Relaxed point defects in Zr5C4 (R-3m)

Each is one defect in a periodic cell, named by the atoms that it adds and removes. Nearby atoms may have rearranged, and its site needn't be the most stable one. Unless it was free, the lattice is the bulk crystal's, which may come from another functional.

Sb in place of one C atom (C35SbZr45), relaxed in PBEsol:
81
Lattice="-4.9781 -8.6223 0 9.9562 0 0 0 3.8321 13.3558" pbc="T T T"
Zr 0 -0.002 0.002
C 0 -7.662 1.331
C -1.657 -4.791 1.332
C 1.657 -4.791 1.332
C 4.978 -4.784 1.322
C 3.324 -1.918 1.321
C 6.633 -1.918 1.321
C -3.319 -7.665 1.351
C 3.319 -7.665 1.351
C 0 -1.915 1.351
Zr -1.65 -6.701 2.593
Zr 1.65 -6.701 2.593
Zr 4.978 -6.615 2.576
Zr 0 -3.843 2.593
Zr 3.314 -3.834 2.615
Zr 6.642 -3.834 2.615
Zr 1.738 -1.003 2.576
Zr 4.978 -0.952 2.615
Zr 8.218 -1.003 2.576
C -3.311 -5.718 4.042
C 3.311 -5.718 4.042
C -1.682 -2.896 4.042
C 1.682 -2.896 4.042
C 3.349 -0.007 4.042
C 6.607 -0.007 4.042
C 0 -5.748 4.076
C 4.978 -2.873 4.107
Sb 0 0 4.542
Zr -1.669 -4.784 5.225
Zr 1.669 -4.784 5.225
Zr 4.978 -4.808 5.238
Zr 3.302 -1.905 5.238
Zr 6.654 -1.905 5.238
Zr 4.978 0.947 5.227
Zr 0 -2.416 5.427
Zr 2.092 1.209 5.426
Zr 7.864 1.209 5.426
Zr -3.322 -5.734 8.138
Zr 0 -5.748 8.096
Zr 3.322 -5.734 8.138
Zr -1.676 -2.878 8.133
Zr 1.676 -2.878 8.133
Zr 4.978 -2.874 8.112
Zr 0 -0.002 8.059
Zr 3.331 -0.013 8.135
Zr 6.625 -0.013 8.135
C -1.657 -4.793 9.268
C 1.657 -4.793 9.268
C 4.978 -4.78 9.283
C 0 -1.906 9.266
C 3.33 -1.923 9.284
C 6.627 -1.923 9.284
C 1.65 0.953 9.26
C 4.978 0.963 9.265
C 8.307 0.953 9.26
Zr -3.323 -3.831 10.735
Zr 0 -3.827 10.718
Zr 3.323 -3.831 10.735
Zr -1.651 -0.956 10.713
Zr 1.651 -0.956 10.713
Zr 4.978 -0.963 10.732
Zr 0 1.91 10.722
Zr 3.316 1.915 10.724
Zr 6.64 1.915 10.724
C -1.662 -2.876 11.993
C 1.662 -2.876 11.993
C 4.978 -2.874 12.004
C 0 0.004 11.993
C 3.316 0 11.992
C 6.641 0 11.992
C 1.66 2.872 11.995
C 4.978 2.876 11.987
C 8.296 2.872 11.995
Zr -1.655 -4.785 13.331
Zr 1.655 -4.785 13.331
Zr -3.311 -1.914 13.333
Zr 0 -1.915 13.334
Zr 3.311 -1.914 13.333
Zr -1.657 0.951 13.331
Zr 1.657 0.951 13.331
Zr 4.978 0.958 13.341
